Relaxed structures: P4/nmm BaZrN2(001) on Pm-3m SrTiO3(100)

4 cells of BaZrN2(001) on 5 of SrTiO3(100), with [010] along [012]; the film is strained by +4.8% and +4.8% in the plane and −3.9% along its normal. The learned potential PET-MAD placed the film on the substrate, for up to three pairs of terminations. DFT then relaxed up to 6 Å on each side of the interface, with the rest of the substrate held and the rest of the film rigid, and the same atoms of each slab alone.

The interface (24 Ba, 48 N, 75 O, 25 Sr, 25 Ti and 24 Zr atoms), relaxed in r2SCAN+rVV10:
221
Lattice="3.902 7.804 0 -7.804 3.902 0 0 0 56" pbc="T T F"
O -1.954 1.948 7.143
O -5.856 5.85 7.143
O -1.954 5.85 7.143
O 1.948 5.85 7.143
O -1.954 9.752 7.143
Sr -7.8 3.904 7.352
Sr -3.898 3.904 7.352
Sr 0.004 3.904 7.352
Sr -3.898 7.806 7.352
Sr 0.004 7.806 7.352
Ti -1.95 1.952 9.044
Ti -5.852 5.854 9.044
Ti -1.95 5.854 9.044
Ti 1.952 5.854 9.044
Ti -1.95 9.756 9.044
O -0.001 1.949 9.089
O -5.854 3.9 9.088
O -1.952 3.9 9.088
O 1.95 3.9 9.088
O -3.903 5.851 9.089
O -0.001 5.851 9.089
O -1.952 7.802 9.088
O 1.95 7.802 9.088
O -3.903 9.753 9.089
O -0.001 9.753 9.089
O -1.952 1.949 11.055
Sr -7.802 3.903 11.097
Sr -3.9 3.903 11.097
Sr 0.002 3.903 11.097
O -5.854 5.851 11.055
O -1.952 5.851 11.055
O 1.95 5.851 11.055
Sr -3.9 7.805 11.097
Sr 0.002 7.805 11.097
O -1.952 9.753 11.055
O -3.902 1.951 12.99
Ti -1.951 1.951 12.99
O 0 1.951 12.99
O -5.853 3.902 12.99
O -1.951 3.902 12.99
O 1.951 3.902 12.99
Ti -5.853 5.853 12.99
O -3.902 5.853 12.99
Ti -1.951 5.853 12.99
O 0 5.853 12.99
Ti 1.951 5.853 12.99
O -1.951 7.804 12.99
O 1.951 7.804 12.99
O -3.902 9.755 12.99
Ti -1.951 9.755 12.99
Sr 0 0 14.941
O -1.951 1.951 14.941
Sr -3.902 3.902 14.941
Sr 0 3.902 14.941
O -5.853 5.853 14.941
O -1.951 5.853 14.941
O 1.951 5.853 14.941
Sr -3.902 7.804 14.941
Sr 0 7.804 14.941
O -1.951 9.755 14.941
O -3.902 1.951 16.892
Ti -1.951 1.951 16.892
O 0 1.951 16.892
O -5.853 3.902 16.892
O -1.951 3.902 16.892
O 1.951 3.902 16.892
Ti -5.853 5.853 16.892
O -3.902 5.853 16.892
Ti -1.951 5.853 16.892
O 0 5.853 16.892
Ti 1.951 5.853 16.892
O -1.951 7.804 16.892
O 1.951 7.804 16.892
O -3.902 9.755 16.892
Ti -1.951 9.755 16.892
Sr 0 0 18.843
O -1.951 1.951 18.843
Sr -3.902 3.902 18.843
Sr 0 3.902 18.843
O -5.853 5.853 18.843
O -1.951 5.853 18.843
O 1.951 5.853 18.843
Sr -3.902 7.804 18.843
Sr 0 7.804 18.843
O -1.951 9.755 18.843
Ti -1.96 1.942 20.726
Ti 1.957 5.862 20.726
O 1.953 7.804 20.742
Ti -1.953 9.755 20.739
O -0.008 1.953 20.797
O -5.853 3.892 20.817
O -1.954 3.872 20.817
O 1.957 3.932 20.818
O -3.901 5.853 20.785
O 0.01 5.852 20.796
O -1.95 7.814 20.818
O 0.003 9.744 20.805
O -3.904 9.766 20.806
Ti -1.957 5.827 20.867
Ti -5.849 5.879 20.867
O -1.875 1.851 22.735
O 1.874 5.954 22.735
O -1.95 9.757 22.732
Sr -7.658 4.021 22.813
O -1.974 5.827 22.75
O -5.828 5.878 22.75
Sr -0.149 7.685 22.813
Sr -0.001 3.901 22.867
Sr -3.939 4.068 22.864
Sr -3.865 7.638 22.862
Ti -2.048 1.895 24.481
Ti 2.044 5.908 24.48
Ti -1.954 9.755 24.507
O -3.899 1.965 24.558
O -3.904 9.743 24.556
O 0.004 1.98 24.798
O -2.026 3.792 24.775
O 0 5.825 24.799
O -5.775 7.914 24.775
O -5.838 3.837 24.872
O 1.953 7.804 24.901
O -1.964 7.872 24.869
O -3.899 5.852 24.965
Ti -1.909 5.646 25.199
Ti -5.897 6.058 25.198
Ba -4.228 3.692 26.877
Ba -3.576 8.008 26.875
N -1.908 5.437 27.108
N -5.896 6.265 27.108
Ba -0.709 1.332 27.21
Ba 0.711 6.459 27.215
N 0.235 8.96 27.567
N -4.133 10.542 27.567
Zr -1.924 5.01 29.177
Zr -5.88 6.689 29.177
Zr 0.027 8.866 29.44
Zr -3.926 10.636 29.441
N 0.002 3.897 29.804
N -3.9 5.848 29.863
N -2.901 3.02 30.019
N -6.821 4.936 29.976
N -0.982 6.76 29.976
N -4.902 8.676 30.018
N 1.952 7.799 30.103
N -1.95 9.75 30.128
Zr -0.98 1.986 30.644
Zr -4.862 3.91 30.641
Zr 0.982 5.81 30.644
Zr -2.94 7.787 30.641
N -0.973 1.946 32.607
N -4.875 3.897 32.607
N 0.978 5.848 32.607
N -2.924 7.799 32.607
Ba -1.954 4.876 32.724
Ba -5.856 6.827 32.724
Ba -0.003 8.778 32.724
Ba -3.905 10.729 32.724
Ba -0.978 1.951 35.25
Ba -4.88 3.902 35.25
Ba 0.973 5.853 35.25
Ba -2.929 7.804 35.25
N -1.949 4.87 35.369
N -5.851 6.821 35.369
N 0.002 8.772 35.369
N -3.9 10.723 35.369
Zr -1.95 4.872 37.335
Zr -5.853 6.823 37.335
Zr 0.001 8.774 37.335
Zr -3.902 10.725 37.335
N -2.925 2.923 38.006
N 0.001 3.898 38.006
N -6.827 4.874 38.006
N -3.901 5.849 38.006
N -0.974 6.825 38.006
N 1.952 7.8 38.006
N -4.876 8.776 38.006
N -1.95 9.751 38.006
Zr -0.975 1.948 38.676
Zr -4.877 3.898 38.676
Zr 0.976 5.849 38.676
Zr -2.926 7.8 38.676
N -0.973 1.946 40.642
N -4.875 3.897 40.642
N 0.978 5.848 40.642
N -2.924 7.799 40.642
Ba -1.954 4.876 40.759
Ba -5.856 6.827 40.759
Ba -0.003 8.778 40.759
Ba -3.905 10.729 40.759
Ba -0.978 1.951 43.284
Ba -4.88 3.902 43.284
Ba 0.973 5.853 43.284
Ba -2.929 7.804 43.284
N -1.949 4.87 43.404
N -5.851 6.821 43.404
N 0.002 8.772 43.404
N -3.9 10.723 43.404
Zr -1.95 4.871 45.365
Zr -5.852 6.822 45.365
Zr 0.001 8.773 45.365
Zr -3.901 10.725 45.365
N -2.923 2.917 46.027
N 0.002 3.894 46.027
N -6.825 4.869 46.027
N -3.9 5.845 46.027
N -0.972 6.819 46.027
N 1.953 7.796 46.027
N -4.874 8.77 46.027
N -1.949 9.747 46.027
Zr -0.975 1.945 46.696
Zr -4.877 3.896 46.696
Zr 0.976 5.847 46.696
Zr -2.926 7.798 46.696
N -0.973 1.938 48.647
N -4.874 3.889 48.647
N 0.979 5.84 48.647
N -2.923 7.791 48.647
Ba -1.956 4.879 48.876
Ba -5.857 6.83 48.876
Ba -0.005 8.781 48.876
Ba -3.906 10.732 48.876

The strained slab of P4/nmm BaZrN2(001) alone (24 Ba, 48 N and 24 Zr atoms), relaxed in r2SCAN+rVV10:
96
Lattice="3.902 7.804 0 -7.804 3.902 0 0 0 35.84" pbc="T T F"
Ba -1.287 2.138 7.106
Ba -4.837 4.29 7.099
Ba 1.307 5.727 7.108
Ba -2.651 8.067 7.101
N -2.109 4.72 7.314
N -5.808 6.893 7.317
N 0.032 8.839 7.317
N -3.936 10.511 7.314
Zr -1.964 4.888 9.25
Zr -5.851 6.851 9.26
Zr 0.017 8.791 9.26
Zr -3.885 10.727 9.251
N -0.004 3.908 9.919
N -6.81 4.873 9.905
N -3.91 5.836 9.931
N -0.989 6.839 9.906
N 1.959 7.803 9.92
N -1.959 9.738 9.929
N -2.908 2.922 9.951
N -4.891 8.792 9.953
Zr -0.966 1.952 10.595
Zr -4.876 3.9 10.596
Zr 0.971 5.86 10.596
Zr -2.928 7.803 10.597
N -0.974 1.946 12.558
N -4.876 3.897 12.558
N 0.977 5.848 12.558
N -2.925 7.799 12.558
Ba -1.955 4.877 12.676
Ba -5.857 6.828 12.676
Ba -0.004 8.779 12.676
Ba -3.906 10.73 12.676
Ba -0.98 1.951 15.201
Ba -4.882 3.902 15.201
Ba 0.971 5.854 15.201
Ba -2.931 7.804 15.201
N -1.951 4.871 15.32
N -5.853 6.822 15.32
N 0 8.773 15.32
N -3.902 10.724 15.32
Zr -1.952 4.873 17.286
Zr -5.854 6.824 17.286
Zr -0.001 8.775 17.286
Zr -3.903 10.726 17.286
N -2.926 2.923 17.957
N 0 3.898 17.957
N -6.828 4.874 17.957
N -3.902 5.849 17.957
N -0.975 6.825 17.957
N 1.951 7.8 17.957
N -4.877 8.776 17.957
N -1.951 9.752 17.957
Zr -0.976 1.948 18.627
Zr -4.878 3.899 18.627
Zr 0.974 5.85 18.627
Zr -2.928 7.801 18.627
N -0.974 1.946 20.593
N -4.876 3.897 20.593
N 0.977 5.848 20.593
N -2.925 7.799 20.593
Ba -1.955 4.877 20.71
Ba -5.857 6.828 20.71
Ba -0.004 8.779 20.71
Ba -3.906 10.73 20.71
Ba -0.98 1.951 23.236
Ba -4.882 3.902 23.236
Ba 0.971 5.854 23.236
Ba -2.931 7.804 23.236
N -1.951 4.871 23.355
N -5.853 6.822 23.355
N 0 8.773 23.355
N -3.902 10.724 23.355
Zr -1.952 4.872 25.316
Zr -5.854 6.823 25.316
Zr -0.001 8.774 25.316
Zr -3.903 10.725 25.316
N -2.925 2.918 25.978
N 0 3.895 25.978
N -6.827 4.869 25.978
N -3.902 5.846 25.978
N -0.974 6.82 25.978
N 1.951 7.797 25.978
N -4.876 8.771 25.978
N -1.951 9.748 25.978
Zr -0.976 1.946 26.646
Zr -4.878 3.897 26.646
Zr 0.975 5.848 26.646
Zr -2.927 7.799 26.646
N -0.974 1.939 28.598
N -4.876 3.89 28.598
N 0.977 5.841 28.598
N -2.925 7.792 28.598
Ba -1.957 4.88 28.827
Ba -5.859 6.831 28.827
Ba -0.006 8.782 28.827
Ba -3.908 10.733 28.827

The interface (24 Ba, 48 N, 75 O, 25 Sr, 25 Ti and 24 Zr atoms), relaxed in r2SCAN+rVV10:
221
Lattice="3.902 7.804 0 -7.804 3.902 0 0 0 56" pbc="T T F"
O -3.856 1.98 7.109
O 0.046 1.979 7.109
O -5.815 3.937 7.103
O -1.913 3.937 7.103
O -3.856 5.881 7.109
O 0.046 5.881 7.109
O -5.815 7.839 7.103
O -1.913 7.839 7.103
O 1.989 7.839 7.103
O -3.856 9.783 7.109
Ti -2.012 1.904 7.196
Ti -5.914 5.806 7.196
Ti -2.012 5.806 7.196
Ti 1.89 5.806 7.196
Ti -2.012 9.708 7.196
Sr -3.937 3.886 8.937
Sr -0.035 3.886 8.937
Sr -3.937 7.787 8.937
Sr -0.035 7.787 8.937
Sr 3.867 7.787 8.937
O -1.932 1.957 9.037
O -5.834 5.859 9.037
O -1.932 5.859 9.037
O 1.97 5.859 9.037
O -1.932 9.761 9.037
Ti -1.994 1.948 11.005
O -3.88 1.952 10.987
O 0.022 1.952 10.987
O -5.825 3.902 10.988
O -1.923 3.902 10.988
Ti -5.896 5.85 11.005
Ti -1.994 5.85 11.005
Ti 1.908 5.85 11.005
O -3.88 5.854 10.987
O 0.022 5.854 10.987
O -5.825 7.804 10.988
O -1.923 7.804 10.988
O 1.979 7.804 10.988
O -3.88 9.756 10.987
Ti -1.994 9.752 11.005
Sr 0 0 12.927
O -1.951 1.951 12.927
Sr -3.902 3.902 12.927
Sr 0 3.902 12.927
O -5.853 5.853 12.927
O -1.951 5.853 12.927
O 1.951 5.853 12.927
Sr -3.902 7.804 12.927
Sr 0 7.804 12.927
O -1.951 9.755 12.927
O -3.902 1.951 14.877
Ti -1.951 1.951 14.877
O 0 1.951 14.877
O -5.853 3.902 14.877
O -1.951 3.902 14.877
O 1.951 3.902 14.877
Ti -5.853 5.853 14.877
O -3.902 5.853 14.877
Ti -1.951 5.853 14.877
O 0 5.853 14.877
Ti 1.951 5.853 14.877
O -1.951 7.804 14.877
O 1.951 7.804 14.877
O -3.902 9.755 14.877
Ti -1.951 9.755 14.877
Sr 0 0 16.828
O -1.951 1.951 16.828
Sr -3.902 3.902 16.828
Sr 0 3.902 16.828
O -5.853 5.853 16.828
O -1.951 5.853 16.828
O 1.951 5.853 16.828
Sr -3.902 7.804 16.828
Sr 0 7.804 16.828
O -1.951 9.755 16.828
O -3.902 1.951 18.779
Ti -1.951 1.951 18.779
O 0 1.951 18.779
O -5.853 3.902 18.779
O -1.951 3.902 18.779
O 1.951 3.902 18.779
Ti -5.853 5.853 18.779
O -3.902 5.853 18.779
Ti -1.951 5.853 18.779
O 0 5.853 18.779
Ti 1.951 5.853 18.779
O -1.951 7.804 18.779
O 1.951 7.804 18.779
O -3.902 9.755 18.779
Ti -1.951 9.755 18.779
O -1.947 1.963 20.721
Sr -3.911 3.91 20.684
Sr -0.003 3.883 20.693
O 1.937 5.835 20.728
O -5.843 5.887 20.722
Sr -3.884 7.808 20.695
Sr 0.009 7.805 20.696
O -1.951 9.739 20.687
Sr -3.894 11.695 20.668
O -1.963 5.857 20.758
O -3.886 1.958 22.59
O -5.847 3.933 22.555
O -3.891 9.721 22.632
O -0.043 1.949 22.656
Ti -1.98 1.967 22.709
O -1.978 3.922 22.733
O 1.922 3.872 22.683
O 0.012 5.829 22.716
Ti 1.956 5.767 22.704
Ti -5.873 5.86 22.72
Ti -1.912 5.859 22.735
O -1.898 7.815 22.715
O 1.933 7.784 22.707
Ti -1.877 9.774 22.7
O -3.908 5.909 22.799
Sr -3.949 11.61 24.259
Sr -3.996 4.089 24.515
Sr 0.179 7.721 24.528
Sr -3.661 7.918 24.499
O -1.898 9.952 24.537
Sr -0.092 3.772 24.584
O -6.064 5.711 24.65
O 2.056 5.735 24.64
O -2.058 1.959 24.659
O -1.871 5.919 24.702
Ba -2.89 2.252 27.198
Ba -6.736 4.84 27.15
Ba 2.295 4.943 27.181
N -0.322 3.393 27.342
Ba -1.69 6.27 27.28
N -4.186 5.038 27.386
N 1.231 7.38 27.385
N -2.766 8.844 27.366
Zr -0.395 3.383 29.318
Zr -4.289 5.227 29.344
Zr 1.425 7.31 29.336
Zr -2.487 9.151 29.263
N -1.452 1.411 29.946
N -6.309 6.238 29.929
N -5.347 3.349 29.995
N -2.382 4.307 30.01
N 0.532 5.291 29.989
N -0.476 8.221 30.042
N -4.387 10.147 29.969
N -3.372 7.211 30.064
Zr -7.291 4.295 30.642
Zr -3.407 2.36 30.663
Zr -1.433 6.273 30.68
Zr -5.324 8.203 30.656
N -3.387 2.353 32.621
N -7.289 4.304 32.621
N -1.436 6.255 32.621
N -5.338 8.206 32.621
Ba -0.466 3.332 32.739
Ba -4.368 5.283 32.739
Ba 1.485 7.234 32.739
Ba -2.417 9.185 32.739
Ba -3.393 2.358 35.264
Ba -7.295 4.309 35.264
Ba -1.442 6.26 35.264
Ba -5.344 8.211 35.264
N -0.462 3.326 35.383
N -4.364 5.277 35.383
N 1.489 7.228 35.383
N -2.413 9.179 35.383
Zr -0.463 3.328 37.349
Zr -4.365 5.279 37.349
Zr 1.488 7.23 37.349
Zr -2.414 9.181 37.349
N -1.437 1.379 38.02
N -5.339 3.33 38.02
N -2.413 4.305 38.021
N 0.514 5.281 38.02
N -6.315 6.256 38.021
N -3.388 7.232 38.02
N -0.462 8.207 38.021
N -4.364 10.158 38.021
Zr -3.389 2.355 38.69
Zr -7.291 4.306 38.69
Zr -1.438 6.256 38.69
Zr -5.34 8.207 38.69
N -3.387 2.353 40.656
N -7.289 4.304 40.656
N -1.436 6.255 40.656
N -5.338 8.206 40.656
Ba -0.466 3.332 40.774
Ba -4.368 5.283 40.774
Ba 1.485 7.234 40.774
Ba -2.417 9.185 40.774
Ba -3.393 2.358 43.299
Ba -7.295 4.309 43.299
Ba -1.442 6.26 43.299
Ba -5.344 8.211 43.299
N -0.462 3.326 43.418
N -4.364 5.277 43.418
N 1.489 7.228 43.418
N -2.413 9.179 43.418
Zr -0.463 3.328 45.379
Zr -4.365 5.279 45.379
Zr 1.488 7.229 45.379
Zr -2.414 9.18 45.379
N -1.436 1.374 46.042
N -5.338 3.325 46.042
N -2.413 4.301 46.041
N 0.515 5.276 46.042
N -6.315 6.252 46.041
N -3.387 7.226 46.042
N -0.462 8.203 46.041
N -4.364 10.154 46.041
Zr -3.389 2.352 46.71
Zr -7.291 4.303 46.71
Zr -1.438 6.254 46.71
Zr -5.34 8.205 46.71
N -3.387 2.345 48.661
N -7.289 4.296 48.661
N -1.436 6.247 48.661
N -5.338 8.198 48.661
Ba -0.468 3.335 48.891
Ba -4.37 5.286 48.891
Ba 1.483 7.237 48.891
Ba -2.419 9.188 48.891
